Relaxed structures: amorphous SiO2/HfO2 with an oxide layer of 75% Dy and 25% Mg

Each slab has the added oxide between SiO2 below and HfO2 above. Learned potentials melted, quenched and relaxed it. DFT then relaxed only its middle, for up to 12 steps.

A slab (Dy6Hf24Mg2O107Si24), relaxed in r2SCAN:
163
Lattice="10.5 0 0 0 10.5 0 0 0 29" pbc="T T F"
O 7.79 6.24 5.426
O 10.41 6.859 5.416
O 4.939 6.402 5.478
O 6.233 4.165 5.651
O 9.533 4.225 5.756
O 2.525 7.428 5.801
O 0.733 9.463 5.787
O 2.498 0.951 5.966
O 7.831 2.153 6.048
Si 6.339 5.727 5.981
Si 9.263 5.832 6.009
O 10.414 1.648 6.073
Si 0.988 7.881 6.137
O 5.089 1.95 6.21
Si 1.001 0.464 6.414
Si 6.422 2.822 6.519
Si 9.294 2.764 6.482
Si 3.802 6.824 6.593
Si 3.625 1.691 6.878
O 2.949 3.075 7.365
O 3.467 5.588 7.626
O 6.349 5.993 7.588
O 9.305 6.053 7.633
O 4.55 7.909 7.558
O 0.857 7.606 7.739
O 0.977 0.293 8.02
O 1.061 4.887 7.976
O 3.947 0.714 8.111
O 9.174 3.035 8.106
O 6.599 3.22 8.106
O 7.126 8.416 8.063
Si 2.572 4.368 8.239
Si 5.906 7.375 8.293
Si 0.24 6.236 8.369
O 9.079 9.995 8.751
O 6.504 0.295 8.856
Si 7.905 3.385 9.083
Si 7.565 9.588 9.082
Si 0.119 10.258 9.287
Si 4.956 0.544 9.385
O 8.04 4.87 9.831
O 5.582 7.018 9.823
O 2.497 4.411 9.917
O 0.398 6.157 9.984
O 0.762 9.049 10.138
O 4.482 9.692 10.11
O 0.212 1.059 10.251
O 4.824 1.866 10.259
Dy 3.09 8.281 10.509
O 7.605 2.713 10.595
O 7.435 9.13 10.595
Si 1.087 4.849 10.728
O 0.129 3.554 10.83
Si 7.463 4.253 11.261
Si 5.622 6.536 11.4
Si 0.452 2.067 11.455
O 5.965 4.903 11.469
O 4.161 6.936 11.875
Mg 0.36 9.115 12.13
Dy 4.323 2.459 12.191
O 1.292 5.434 12.219
O 6.883 7.248 12.199
Si 7.522 8.774 12.157
O 2.408 9.366 12.2
O 1.823 2.22 12.328
O 9.983 1.477 12.639
O 8.291 4.444 12.61
O 8.988 9.227 12.628
O 6.597 9.704 13.128
O 4.146 0.677 13.287
O 6.313 2.443 13.422
O 0.641 7.744 13.537
Si 3.047 10.08 13.498
Dy 7.898 1.025 13.581
Si 0.758 6.152 13.587
O 3.947 4.018 13.761
Si 8.712 4.382 14.194
O 9.959 5.441 14.233
O 1.656 0.061 14.274
Hf 0.688 1.949 14.314
O 9.276 2.905 14.54
O 2.052 5.983 14.588
O 3.622 8.972 14.622
Si 2.86 4.582 14.806
O 1.765 3.424 15.091
Dy 5.797 9.124 15.081
Dy 5.534 3.334 15.226
O 7.481 4.729 15.223
Dy 1.594 8.522 15.418
O 7.231 0.382 15.631
O 10.474 0.959 15.876
O 6.79 7.389 15.854
O 3.915 4.993 15.989
O 4.372 1.669 16.146
O 0.289 7.283 16.488
Hf 7.223 5.962 17.038
O 5.811 4.327 17.444
O 5.481 9.679 17.36
O 9.161 4.578 17.484
O 9.132 9.645 17.541
O 2.022 10.188 17.533
Hf 7.323 0.215 17.598
Hf 0.057 0.62 17.736
Hf 4.057 0.649 17.692
O 1.956 4.975 17.804
Hf 3.968 5.839 17.784
O 2.974 7.556 17.832
Hf 0.128 5.993 17.853
O 8.69 1.625 18.226
O 5.67 6.781 18.283
O 8.571 6.874 18.291
O 5.964 1.487 18.479
O 0.591 2.301 18.685
O 3.567 2.257 18.869
Hf 5.535 3.292 19.125
Hf 9.148 3.389 19.052
Hf 2.061 8.787 19.098
Hf 2.046 3.535 19.168
Hf 9.168 8.503 19.186
Mg 5.546 8.586 19.154
O 0.483 7.407 19.272
O 7.356 9.534 19.497
O 7.339 4.153 19.634
O 3.916 4.704 19.561
O 3.821 9.713 19.599
O 0.304 9.93 19.592
O 0.24 4.608 19.691
O 2.082 3.342 21.269
O 5.58 3.341 21.268
O 9.081 3.341 21.27
O 2.079 8.591 21.27
O 5.581 8.591 21.272
O 9.081 8.592 21.272
O 2.082 0.617 21.465
O 5.583 0.616 21.464
O 9.081 0.615 21.469
O 2.084 5.867 21.462
O 5.58 5.866 21.465
O 9.082 5.865 21.468
Hf 0.333 4.753 21.753
Hf 3.832 4.752 21.753
Hf 7.33 4.753 21.753
Hf 0.331 10.002 21.756
Hf 3.831 10.004 21.754
Hf 7.331 10.002 21.758
Hf 2.083 2.089 22.852
Hf 5.582 2.087 22.852
Hf 9.081 2.088 22.854
Hf 2.083 7.337 22.852
Hf 5.581 7.337 22.854
Hf 9.082 7.337 22.854
O 0.332 3.379 23.223
O 3.831 3.38 23.225
O 7.327 3.379 23.224
O 0.331 8.627 23.227
O 3.828 8.631 23.224
O 7.331 8.63 23.229
O 0.332 0.94 23.279
O 3.833 0.94 23.278
O 7.33 0.94 23.283
O 0.334 6.187 23.278
O 3.832 6.19 23.281
O 7.33 6.191 23.278

A slab (Dy6Hf24Mg2O107Si24), relaxed in r2SCAN:
163
Lattice="10.5 0 0 0 10.5 0 0 0 29" pbc="T T F"
O 8.519 3.264 5.345
O 7.074 5.351 5.274
O 4.987 6.878 5.434
O 9.658 9.838 5.466
O 0.181 1.954 5.614
O 0.359 4.674 5.626
O 10.15 7.222 5.637
O 5.812 2.971 5.713
O 3.707 4.437 5.749
O 2.232 6.563 5.704
O 7.643 7.976 5.715
Si 7.146 3.866 5.943
Si 6.57 6.749 5.925
Si 9.993 3.36 6.037
Si 3.713 6.039 6.097
Si 9.18 8.419 6.142
Si 0.732 6.16 6.206
Si 0.029 0.477 6.265
O 3.584 1.677 6.357
Si 4.358 3.107 6.446
O 1.559 10.446 6.474
Si 2.772 0.63 7.316
O 6.54 6.491 7.513
O 9.819 3.483 7.648
O 7.267 3.893 7.568
O 9.779 0.637 7.71
O 3.912 6.239 7.701
O 0.684 6.24 7.836
O 9.44 8.628 7.761
O 3.672 9.899 7.918
O 4.418 3.445 8.017
O 2.139 1.494 8.544
Si 8.556 4.02 8.522
Si 5.299 6.483 8.525
O 8.817 5.601 8.845
Si 9.726 9.904 8.786
Si 10.34 6.13 9.177
O 5.142 7.972 9.182
Si 4.384 9.395 9.273
O 5.487 0.08 9.547
Si 4.714 3.825 9.538
O 5.444 5.279 9.604
O 0.645 10.157 9.658
O 8.507 10.071 9.784
Si 1.3 1.151 9.88
O 8.312 3.083 9.86
O 0.138 2.244 10.035
O 10.297 7.499 10.047
O 0.634 5.074 10.123
O 5.675 2.663 10.189
O 3.39 3.792 10.425
O 3.325 9.447 10.475
Si 5.985 1.169 10.562
Si 9.384 2.518 10.998
O 2.243 1.515 11.172
Si 0.029 7.737 11.643
Si 2.835 2.957 11.72
Si 0.432 4.776 11.702
Mg 8.288 10.106 11.652
O 6.652 0.773 11.89
O 9.619 3.863 11.905
O 1.443 8.372 11.97
Si 2.984 8.909 11.979
O 9.306 1.287 12.068
O 4 7.65 12.178
O 1.681 3.973 12.307
O 10.471 6.222 12.347
O 9.193 8.411 12.266
O 3.956 2.682 12.804
O 6.357 6.38 12.788
Mg 8.244 6.719 12.791
Si 5.237 7.444 13.212
O 3.118 9.95 13.15
O 6.071 8.833 13.529
O 7.819 2.941 13.784
Dy 5.628 2.799 14.121
Dy 9.633 1.419 14.331
O 8.357 5.656 14.351
O 4.598 6.879 14.616
Si 8.531 4.097 14.672
O 10.019 3.545 14.86
O 5.185 0.988 15.034
Dy 3.014 0.335 15.071
O 8.169 0.088 15.241
O 1.307 1.774 15.206
Hf 6.307 9.793 15.255
O 1.677 5.299 15.576
Dy 6.509 6.136 15.59
O 5.075 4.194 15.71
Dy 2.722 7.162 15.753
O 1.629 9.195 15.806
O 7.702 3.985 16.072
O 4.417 9.182 16.096
Hf 1.143 3.563 16.227
O 7.039 8.157 16.315
O 3.575 6.049 17.435
O 10.073 0.527 17.538
O 2.769 3.25 17.525
O 9.582 5.832 17.506
O 2.977 0.515 17.593
O 10.157 3.221 17.631
Hf 4.532 4.274 17.593
O 6.321 0.052 17.66
O 6.462 5.409 17.735
Dy 8.391 9.485 17.667
Hf 1.192 9.795 17.673
Hf 8.431 4.298 17.898
Hf 4.465 9.576 18.039
O 10.366 8.411 18.142
O 2.654 8.443 18.286
O 4.981 2.691 18.83
O 8.058 2.655 19.045
O 8.039 7.894 19.14
O 4.995 7.976 19.144
Hf 10.06 1.729 19.187
Hf 2.892 1.83 19.2
Hf 9.882 6.794 19.162
Hf 6.506 1.353 19.255
Hf 6.506 6.688 19.3
Hf 3.108 6.756 19.255
O 1.264 0.239 19.618
O 1.23 2.742 19.635
O 1.265 5.994 19.593
O 8.254 0.212 19.665
O 4.665 0.29 19.73
O 4.667 5.401 19.701
O 8.257 5.385 19.727
O 2.981 1.403 21.348
O 6.486 1.4 21.348
O 2.981 6.654 21.35
O 6.486 6.651 21.345
O 9.987 6.652 21.345
O 9.984 1.403 21.351
O 2.985 4.125 21.545
O 6.484 4.123 21.538
O 9.985 4.123 21.547
O 2.983 9.376 21.547
O 6.485 9.372 21.541
O 9.983 9.374 21.542
Hf 1.235 5.24 21.834
Hf 4.734 5.239 21.829
Hf 8.235 5.238 21.828
Hf 1.232 10.49 21.834
Hf 4.735 10.488 21.83
Hf 8.235 10.49 21.832
Hf 2.984 2.652 22.934
Hf 6.484 2.652 22.931
Hf 9.984 2.652 22.938
Hf 2.983 7.902 22.935
Hf 6.485 7.901 22.931
Hf 9.983 7.901 22.931
O 1.234 1.357 23.309
O 4.734 1.356 23.303
O 8.235 1.357 23.307
O 1.232 6.607 23.308
O 4.736 6.605 23.304
O 8.235 6.607 23.301
O 1.235 3.8 23.361
O 4.735 3.798 23.356
O 8.23 3.8 23.358
O 1.231 9.05 23.359
O 4.735 9.047 23.358
O 8.233 9.049 23.358

A slab (Dy6Hf24Mg2O107Si24), relaxed in r2SCAN:
163
Lattice="10.5 0 0 0 10.5 0 0 0 29" pbc="T T F"
O 1.726 0.815 5.44
O 8.563 4.352 5.494
O 4.494 1.259 5.639
O 8.873 7.211 5.574
O 9.904 9.843 5.562
O 7.326 1.817 5.764
O 9.898 2.016 5.799
O 2.766 3.223 5.822
O 5.592 3.574 6.046
Si 0.227 0.651 6.103
Si 2.967 1.622 6.133
O 6.58 5.995 6.103
Si 8.563 2.838 6.18
Si 8.208 5.837 6.15
Si 5.797 2.002 6.307
O 1.761 5.754 6.326
Si 9.53 8.482 6.389
Si 2.728 4.519 6.775
Si 5.654 4.928 6.911
O 0.451 7.987 6.943
O 4.114 5.325 7.037
Si 1.43 6.865 7.477
O 8.553 8.902 7.603
O 0.432 0.506 7.718
O 2.876 1.287 7.727
O 8.64 5.703 7.721
O 8.455 3.114 7.793
O 5.712 1.647 7.878
O 2.737 7.598 8.108
O 2.188 3.916 8.191
O 6.353 4.644 8.357
Si 7.969 4.474 8.568
Si 1.719 0.686 8.702
O 0.811 6.047 8.729
O 6.681 10.021 9.02
Si 8.082 9.222 9.1
Si 5.926 0.925 9.309
O 2.415 9.864 9.285
Si 1.611 4.816 9.407
O 4.989 7.081 9.396
Si 3.377 7.032 9.525
O 4.485 0.639 9.956
O 1.501 1.642 10.004
O 7.454 7.965 10.04
O 9.287 9.896 9.957
O 8.457 4.614 10.07
O 2.899 5.559 10.065
O 6.909 1.808 10.316
O 0.595 4.117 10.425
Si 3.642 9.753 10.455
Si 5.913 7.713 10.597
O 2.888 8.048 10.71
O 5.082 9.056 11.011
Si 9.636 4.27 11.131
Si 1.684 1.196 11.551
Si 9.531 10.043 11.576
Si 7.792 1.86 11.671
O 9.167 2.763 11.656
O 2.736 10.382 11.711
O 5.857 6.654 11.844
O 0.281 0.497 11.95
O 8.22 0.35 12.14
Mg 1.49 8.217 12.093
O 9.941 8.612 12.205
O 9.705 5.232 12.383
O 2.268 2.117 12.697
O 7.005 2.623 12.874
Si 6.222 6.594 13.44
O 5.325 0.634 13.484
O 7.485 5.614 13.678
O 2.658 8.596 13.653
Dy 8.975 7.275 13.826
O 6.822 8.085 13.765
Dy 3.241 0.212 13.921
Si 5.946 2.046 13.994
Mg 2.62 3.299 14.23
Dy 9.005 3.954 14.177
O 0.71 7.173 14.187
O 4.872 3.201 14.349
O 0.8 4.09 14.42
O 5.131 6.15 14.547
Si 1.603 8.38 14.848
Dy 6.438 9.829 15.064
O 0.965 9.862 15.056
O 6.876 1.53 15.207
O 2.543 1.682 15.425
O 9.492 2.16 15.484
O 9.496 5.721 15.523
Hf 1.187 5.578 15.591
O 8.575 8.942 15.616
O 3.073 4.694 15.731
O 4.34 9.774 15.676
Hf 5.069 4.67 15.877
Hf 0.547 1.143 16.077
O 2.07 7.612 16.211
O 7.348 4.19 16.448
Dy 7.911 2.051 17.093
O 5.158 2.806 17.114
O 1.294 2.693 17.264
O 6.953 10.34 17.325
Hf 3.269 1.953 17.42
Hf 8.798 5.273 17.422
Dy 3.336 8.998 17.431
O 1.85 0.133 17.502
O 0.538 5.443 17.495
O 7.535 7.062 17.452
Hf 8.445 8.941 17.534
O 9.687 0.498 17.704
O 5.096 5.474 17.841
O 9.333 3.475 18.291
O 10.22 8.557 18.307
O 4.188 0.448 18.384
O 4.911 8.417 18.729
O 3.471 3.248 18.919
Hf 0.742 3.545 18.975
Hf 5.404 3.618 19.007
Hf 6.187 6.891 18.954
Hf 0.596 6.842 19.115
Hf 0.648 10.321 19.054
Hf 5.896 10.346 19.094
O 9.327 6.147 19.188
O 6.641 1.798 19.352
O 1.848 8.673 19.535
O 7.282 8.749 19.528
O 1.372 1.669 19.627
O 6.839 5.063 19.598
O 1.713 5.218 19.655
O 0.506 3.441 21.214
O 5.755 3.441 21.22
O 0.504 6.943 21.216
O 5.753 6.944 21.221
O 0.503 10.441 21.215
O 5.752 10.442 21.221
O 3.034 3.442 21.414
O 8.283 3.443 21.418
O 3.032 6.942 21.415
O 8.281 6.945 21.418
O 3.031 10.442 21.415
O 8.28 10.443 21.418
Hf 1.92 1.692 21.698
Hf 7.169 1.693 21.706
Hf 1.921 5.19 21.699
Hf 7.171 5.193 21.704
Hf 1.919 8.692 21.699
Hf 7.167 8.693 21.708
Hf 4.506 3.441 22.805
Hf 9.758 3.442 22.802
Hf 4.504 6.941 22.805
Hf 9.757 6.943 22.802
Hf 4.503 10.442 22.805
Hf 9.757 10.442 22.802
O 0.551 1.693 23.17
O 3.359 1.693 23.228
O 5.8 1.692 23.177
O 8.611 1.693 23.231
O 0.552 5.19 23.17
O 3.36 5.192 23.229
O 5.801 5.191 23.175
O 8.613 5.195 23.23
O 0.552 8.693 23.173
O 3.359 8.692 23.227
O 5.8 8.692 23.18
O 8.612 8.694 23.231

A slab (Dy6Hf24Mg2O107Si24), relaxed in r2SCAN:
163
Lattice="10.5 0 0 0 10.5 0 0 0 29" pbc="T T F"
O 9.453 1.031 5.365
O 2.692 1.472 5.377
O 0.976 9.902 5.357
O 3.424 9.337 5.55
O 3.265 4.152 5.6
O 4.354 6.725 5.623
O 9.105 8.671 5.564
O 8.498 3.562 5.746
Si 9.963 10.041 5.876
O 0.69 3.065 5.995
O 5.934 4.643 6.035
Si 2.359 10.477 5.972
Si 2.338 2.895 6.127
O 8.193 6.123 6.09
Si 9.647 2.476 6.16
Si 4.397 5.188 6.238
Si 4.208 8.184 6.37
Si 7.524 4.675 6.475
O 5.645 8.907 6.648
Si 8.807 7.499 6.697
O 9.979 10.101 7.498
O 2.252 0.192 7.604
O 10.143 7.243 7.56
O 9.347 2.107 7.723
O 2.799 2.696 7.684
O 3.351 7.867 7.723
O 3.961 5.355 7.806
O 7.769 8.031 7.803
Si 6.704 9.219 7.833
O 7.481 0.161 7.85
O 7.533 4.379 8.061
Si 9.003 0.622 8.28
Si 2.952 1.328 8.549
Si 3.072 6.487 8.558
O 1.5 6.109 8.692
O 4.458 0.77 8.812
Si 10.448 6.45 8.936
O 9.65 5.079 9.238
O 5.914 9.072 9.229
Si 8.221 4.338 9.541
O 9.31 0.483 9.835
Si 4.851 10.11 9.83
O 2.192 1.468 9.966
O 3.493 6.87 10.14
O 3.418 9.451 10.104
O 8.376 2.861 10.224
O 10.135 7.468 10.185
O 7.263 5.147 10.563
Si 9.117 1.623 11.007
Si 3.141 8.19 11.041
O 5.527 0.028 11.241
Si 1.71 2.204 11.328
O 2.364 3.685 11.253
O 0.093 2.179 11.447
O 1.081 5.876 11.567
Si 0.404 7.32 11.619
O 1.664 8.347 11.617
O 8.376 0.784 12.15
Si 7.461 5.404 12.181
Si 2.12 4.892 12.308
O 7.18 7.001 12.399
O 4.101 8.563 12.369
Dy 8.153 9.059 12.48
O 8.895 4.841 12.597
O 2.255 1.513 12.688
Si 5.074 9.932 12.683
O 9.967 7.728 12.841
O 3.415 5.586 12.968
O 6.288 4.729 13.157
O 4.588 0.762 13.463
O 6.19 9.176 13.509
O 1.298 4.348 13.599
Dy 5.243 6.869 13.678
Si 3.174 1.455 14.036
Dy 6.072 2.835 14.422
Dy 9.743 4.017 14.351
O 8.745 9.361 14.531
O 8.311 2.316 14.589
O 3.733 2.894 14.596
Mg 9.714 7.635 14.831
O 2.557 0.394 15.058
Dy 2.66 5.025 15.222
O 3.615 7.057 15.164
O 8.733 5.86 15.299
Hf 8.291 0.532 15.452
O 6.35 7.049 15.749
O 6.303 0.862 15.769
Dy 2.712 8.888 15.824
O 0.719 4.247 16.044
O 6.481 4.348 15.966
O 0.809 7.623 15.981
Si 7.32 5.785 16.069
O 9.817 0.549 16.651
O 4.446 9.179 17.388
O 4.736 2.457 17.665
O 2.255 5.735 17.654
O 7.433 5.88 17.699
O 7.072 9.419 17.664
Hf 5.826 0.648 17.755
O 7.247 2.231 17.766
O 1.989 2.265 17.789
O 4.904 5.764 17.831
O 1.734 9.407 17.814
Hf 5.85 7.62 17.886
Hf 0.845 4.121 17.987
Hf 0.725 7.321 17.977
Hf 0.612 0.77 18.128
Hf 6.006 4.022 18.112
O 10.05 2.698 18.483
O 9.616 8.258 18.477
O 10.192 5.654 18.573
O 4.392 0.505 19.266
Hf 3.361 2.32 19.277
Hf 3.456 5.792 19.316
Hf 3.229 9.326 19.253
Hf 8.27 9.342 19.314
O 9.603 0.417 19.439
Hf 8.397 2.161 19.371
Mg 8.419 5.915 19.398
O 4.449 7.649 19.424
O 4.559 4.032 19.607
O 7.032 0.574 19.727
O 7.373 4.026 19.695
O 1.914 7.521 19.697
O 7.137 7.604 19.68
O 1.924 0.582 19.805
O 2.014 4.08 19.751
O 3.093 2.313 21.421
O 8.344 2.312 21.422
O 3.092 5.807 21.419
O 8.342 5.809 21.424
O 3.091 9.312 21.416
O 8.34 9.31 21.421
O 0.565 2.316 21.617
O 5.815 2.308 21.61
O 0.563 5.811 21.615
O 5.814 5.805 21.615
O 0.563 9.312 21.617
O 5.813 9.306 21.613
Hf 1.679 0.563 21.903
Hf 6.93 0.558 21.903
Hf 1.682 4.064 21.905
Hf 6.932 4.057 21.903
Hf 1.677 7.561 21.9
Hf 6.928 7.557 21.904
Hf 4.347 2.307 23.004
Hf 9.595 2.312 23.008
Hf 4.344 5.805 23.004
Hf 9.595 5.809 23.008
Hf 4.341 9.306 23.002
Hf 9.592 9.31 23.007
O 0.24 0.562 23.428
O 3.049 0.558 23.376
O 5.491 0.557 23.426
O 8.298 0.561 23.379
O 0.243 4.063 23.433
O 3.051 4.061 23.38
O 5.494 4.054 23.429
O 8.301 4.061 23.38
O 0.239 7.559 23.429
O 3.047 7.562 23.372
O 5.488 7.555 23.428
O 8.297 7.563 23.379

A slab (Dy6Hf24Mg2O107Si24), relaxed in r2SCAN:
163
Lattice="10.5 0 0 0 10.5 0 0 0 29" pbc="T T F"
O 9.097 1.572 5.374
O 8.231 4.339 5.463
O 7.171 6.848 5.465
O 8.261 9.441 5.52
O 0.413 10.182 5.764
Si 9.341 0.075 6.026
O 5.529 4.785 6.135
Si 7.1 5.345 6.145
O 3.192 10.084 6.115
Si 8.939 3.014 6.166
Si 7.196 8.347 6.152
O 5.653 8.899 6.17
O 5.599 0.946 6.349
O 2.897 3.779 6.588
O 10.487 3.394 6.677
Si 4.717 10.113 6.735
Si 1.708 10.411 6.747
O 1.726 1.472 7.186
O 7.702 2.66 7.19
Si 4.393 4.19 7.193
Si 1.526 3.075 7.251
Si 6.295 1.896 7.487
O 9.164 0.213 7.643
O 7.541 5.536 7.704
O 7.702 8.119 7.682
O 5.116 2.912 7.889
O 1.435 9.415 8.004
O 4.487 10.1 8.344
O 4.138 5.215 8.426
Si 7.386 6.855 8.648
O 6.744 0.899 8.678
O 1.603 3.578 8.784
Si 8.28 0.438 8.964
O 5.848 6.997 9.147
Si 1.387 9.341 9.636
Si 4.99 5.738 9.695
O 8.04 9.609 9.846
O 8.412 6.72 9.857
Si 4.177 9.805 9.932
O 9.128 1.415 9.951
O 2.892 8.839 9.984
O 0.041 5.138 10.121
O 0.951 0.274 10.241
Si 1.11 3.936 10.254
O 5.909 4.557 10.332
O 0.459 8.264 10.422
O 5.496 9.127 10.567
Si 9.242 5.756 10.849
O 4.13 6.351 10.916
Si 10.376 1.248 11.007
O 2.44 4.386 11.032
Si 6.911 9.782 10.986
O 3.765 0.426 11.067
O 0.537 2.717 11.11
O 8.314 4.538 11.324
O 6.69 0.842 11.378
Si 6.753 4.523 11.734
Si 2.997 5.65 11.82
Si 0.569 7.639 11.937
O 9.746 6.696 12.074
O 1.892 6.759 12.073
O 7.408 8.948 12.23
O 10.039 0.816 12.529
O 6.46 3.188 12.625
Si 3.718 0.241 12.715
O 6.326 5.737 12.685
Si 6.382 1.567 12.8
O 0.61 8.644 13.192
O 4.025 9.178 13.223
O 4.863 1.248 13.259
O 3.526 5.175 13.266
Dy 5.905 7.764 13.341
O 2.372 0.509 13.562
Dy 9.024 9.534 13.62
O 7.4 0.965 13.877
O 8.454 4.698 14.267
O 1.172 4.615 14.509
O 7.726 8.105 14.517
Dy 0.484 1.423 14.67
Si 2.646 5.255 14.659
Hf 2.425 8.956 14.696
Dy 6.457 4.673 14.85
O 2.55 6.868 15.037
O 5.697 6.763 15.264
O 9.226 0.259 15.427
Hf 9.893 4.928 15.459
O 1.096 10.033 15.577
O 6.177 2.747 15.737
O 3.593 4.578 15.775
O 9.796 2.893 15.929
Hf 7.35 1.106 15.961
O 9.519 6.828 16.09
O 3.719 8.973 16.249
O 6.487 9.871 16.188
Hf 7.449 7.54 16.358
Dy 4.137 6.687 16.786
O 7.404 5.494 16.888
Mg 4.591 3.065 17.041
Dy 10.212 9.989 17.375
O 0.907 1.422 17.526
O 10.315 4.816 17.596
O 0.903 8.146 17.641
O 5.586 1.319 17.709
Hf 5.042 9.799 17.686
O 8.446 1.104 17.841
O 5.84 7.931 17.799
O 5.056 4.806 17.856
O 8.592 8.491 17.865
Hf 9.93 2.879 18.02
Hf 9.913 6.736 18.181
O 3.228 2.985 18.739
O 3.133 6.571 18.818
O 3.266 10.06 18.801
O 8.17 3.293 18.945
Hf 6.986 4.969 18.889
Hf 2.043 1.36 19.196
Hf 6.924 1.548 19.221
O 8.275 6.418 19.309
Hf 2.005 8.315 19.26
Mg 7.205 8.186 19.369
Hf 3.913 4.837 19.505
O 6.212 10.067 19.543
O 0.766 10.049 19.633
O 0.57 2.752 19.69
O 5.778 3.188 19.761
O 5.601 6.175 19.83
O 0.633 6.809 19.769
O 1.932 1.28 21.347
O 1.934 4.784 21.349
O 7.184 1.288 21.354
O 7.184 4.778 21.354
O 1.934 8.282 21.352
O 7.183 8.282 21.353
O 4.656 1.284 21.543
O 9.905 1.282 21.543
O 4.656 4.781 21.547
O 9.906 4.784 21.545
O 4.657 8.282 21.548
O 9.905 8.283 21.546
Hf 0.52 3.033 21.829
Hf 5.774 3.032 21.839
Hf 0.522 6.533 21.835
Hf 5.771 6.531 21.837
Hf 0.521 10.033 21.833
Hf 5.771 10.034 21.834
Hf 3.184 1.281 22.933
Hf 8.437 1.282 22.937
Hf 3.184 4.78 22.935
Hf 8.437 4.781 22.938
Hf 3.185 8.281 22.936
Hf 8.436 8.282 22.937
O 1.89 3.033 23.302
O 7.141 3.035 23.317
O 1.89 6.533 23.31
O 7.141 6.534 23.31
O 1.89 10.036 23.308
O 7.141 10.036 23.308
O 4.332 3.03 23.361
O 9.585 3.031 23.358
O 4.332 6.531 23.361
O 9.583 6.532 23.361
O 4.331 10.032 23.358
O 9.583 10.032 23.361

A slab (Dy6Hf24Mg2O107Si24), relaxed in r2SCAN:
163
Lattice="10.5 0 0 0 10.5 0 0 0 29" pbc="T T F"
O 8.393 4.509 5.139
O 8.244 7.063 5.129
O 7.973 9.884 5.214
O 0.347 5.81 5.35
O 7.394 2.097 5.481
O 5.726 4.216 5.614
O 3.001 4.612 5.643
Si 9.213 5.822 5.665
O 9.852 1.128 5.817
Si 7.237 3.66 5.918
Si 8.248 0.815 5.99
Si 8.273 8.459 5.971
O 0.649 3.451 6.061
Si 1.443 4.853 6.154
O 4.195 2.248 6.25
Si 4.308 3.884 6.337
O 9.821 8.393 6.407
Si 0.405 1.994 6.697
O 1.873 1.411 6.948
O 1.326 9.439 7.217
Si 3.43 1.327 7.338
O 9.158 5.789 7.292
O 7.431 8.527 7.386
O 3.8 10.243 7.442
O 7.784 0.582 7.544
O 7.485 3.846 7.531
O 1.698 5.361 7.684
Si 0.031 8.687 7.81
O 4.382 4.26 7.941
O 3.086 7.684 8.005
O 10.147 2.132 8.093
Si 2.68 9.255 8.065
Si 8.338 4.94 8.389
Si 7.905 9.722 8.424
Si 1.965 6.646 8.623
O 0.535 7.417 8.68
O 3.798 1.893 8.81
O 9.495 9.501 8.754
Si 4.117 3.398 9.304
O 7.393 5.875 9.271
O 9.379 4.254 9.426
Si 9.83 2.684 9.602
O 2.459 9.498 9.672
O 6.908 9.809 9.671
O 2.758 6.231 9.898
O 2.804 3.817 10.093
O 5.26 3.563 10.444
O 0.663 2.72 10.483
O 8.743 2.005 10.613
O 6.114 7.533 10.722
Si 7.243 6.387 10.798
Si 6.152 9.133 10.935
Si 2.986 9.279 11.206
O 4.611 9.562 11.207
Si 1.779 3.533 11.288
O 8.638 6.897 11.442
Si 2.764 6.2 11.478
O 1.437 5.183 11.746
O 6.71 5.204 11.769
O 2.691 7.762 11.85
Si 5.319 4.391 11.86
O 4.067 5.45 12.039
Mg 9.922 5.479 11.956
O 2.281 10.267 12.193
Si 8.93 2.206 12.278
O 6.965 9.501 12.271
O 2.301 2.802 12.573
O 9.66 3.663 12.554
O 9.841 1.037 12.88
O 7.573 2.331 13.161
O 5.247 3.525 13.213
Dy 8.562 8.307 13.316
Dy 1.018 0.16 13.796
O 10.005 6.094 13.795
O 6.65 7.447 14.217
O 10.424 8.85 14.218
Dy 5.801 9.682 14.185
Dy 3.362 2.972 14.4
Hf 6.565 2.976 14.791
Dy 9.775 4.093 14.776
O 2.212 7.534 14.903
O 7.76 9.899 14.912
O 2.673 1.008 14.966
O 7.584 5.003 15.029
O 5.421 1.24 15.131
O 1.492 3.587 15.322
Hf 0.328 7.161 15.274
Si 7.303 6.572 15.429
O 8.67 7.525 15.727
O 4.316 9.165 15.741
O 8.357 2.585 15.902
O 5.03 3.744 15.922
Hf 3.866 0.49 16.46
O 0.045 5.339 16.461
Hf 2.948 7.914 16.666
Hf 8.449 9.573 16.697
O 2.889 5.775 16.793
O 6.45 6.663 16.811
O 10.207 10.482 16.764
Hf 1.579 4.243 17.147
O 0.908 7.757 17.218
O 2.435 9.846 17.439
O 2.54 1.98 17.479
Si 8.739 2.467 17.489
Dy 4.86 5.149 17.573
O 6.564 9.589 17.577
O 10.362 2.57 17.716
Hf 0.995 0.695 18.107
O 8.115 1.046 18.082
O 7.936 3.649 18.249
O 4.402 7.551 18.25
O 8.548 8.145 18.348
O 4.598 0.795 18.362
Hf 6.506 7.775 18.649
O 3.23 4.103 18.658
Hf 10.422 7.543 18.926
Hf 6.41 0.533 19.148
O 9.842 5.677 19.314
O 6.199 5.784 19.348
Hf 3.52 2.337 19.363
O 0.479 9.635 19.463
O 5.699 2.364 19.806
Hf 8.155 4.834 19.794
O 1.643 1.848 19.916
O 1.684 6.819 19.887
Mg 3.397 7.595 19.856
O 6.161 9.231 20.119
O 7.751 6.649 20.9
O 9.994 7.762 21.06
O 9.36 3.693 21.157
O 4.344 4.125 21.37
Hf 0.269 9.655 21.444
O 4.362 0.746 21.53
O 6.975 0.743 21.479
O 9.682 0.848 21.508
O 6.872 4.19 21.489
O 4.412 7.595 21.494
O 1.59 4.218 21.713
Hf 0.92 6.214 21.696
Hf 5.852 2.472 21.866
Hf 5.958 6.005 21.896
O 1.662 0.559 22.037
Hf 0.52 2.416 21.973
O 1.684 8.162 22.243
Hf 5.759 9.684 22.208
Hf 8.533 7.426 22.567
O 6.557 7.953 22.697
Hf 8.444 4.118 22.891
O 9.837 5.851 22.903
Hf 8.312 0.805 23.044
Hf 3.138 4.221 23.015
O 9.272 9.326 23.006
Hf 3.237 0.941 23.176
Hf 3.378 7.567 23.152
O 4.485 2.542 23.406
O 7.206 2.557 23.374
O 4.563 5.833 23.415
O 7.407 5.792 23.393
O 9.681 2.475 23.525
O 2.108 5.976 23.457
O 2.007 2.551 23.578
O 3.939 9.522 23.601
O 6.696 10.362 23.783
